Relaxed structures: Im-3m Na(100) on I4/mmm Ba2PbO4(001)

1 cell of Na(100) on 1 of Ba2PbO4(001), with [010] along [010]; the film is strained by +3.0% and +3.0% in the plane and −3.4% along its normal. The learned potential PET-MAD placed the film on the substrate, for up to three pairs of terminations. DFT then relaxed up to 6 Å on each side of the interface, with the rest of the substrate held and the rest of the film rigid, and the same atoms of each slab alone.

The interface (Ba6Na6O12Pb3), relaxed in r2SCAN+rVV10:
27
Lattice="4.3103 0 0 0 4.3103 0 0 0 43.2" pbc="T T F"
O 4.304 0.004 6.657
Ba 2.155 2.153 6.874
Pb 4.308 0.002 8.783
O 4.3 2.157 8.773
O 2.152 4.306 8.775
Ba 2.148 2.151 10.707
O 4.309 0.007 10.94
O 2.155 2.155 13.239
Ba 0 0 13.483
O 2.155 0 15.4
O 0 2.155 15.4
Pb 2.155 2.155 15.4
Ba 0 0 17.317
O 2.155 2.155 17.561
O 0.006 4.31 19.855
Ba 2.159 2.154 20.09
Pb 0.007 4.309 22.033
O 0.008 2.154 22.063
O 2.162 4.308 22.063
Ba 2.167 2.151 23.896
O 0.003 0.001 24.217
Na 0.012 4.307 26.419
Na 2.171 2.15 28.533
Na 0.018 4.304 30.657
Na 2.174 2.149 32.912
Na 0.007 4.289 34.922
Na 2.162 2.138 36.939

The strained slab of Im-3m Na(100) alone (Na6), relaxed in r2SCAN+rVV10:
6
Lattice="4.3103 0 0 0 4.3103 0 0 0 23.04" pbc="T T F"
Na 0.024 4.305 6.142
Na 2.178 2.148 8.23
Na 0.021 4.301 10.343
Na 2.176 2.146 12.51
Na 0.009 4.286 14.519
Na 2.165 2.135 16.537
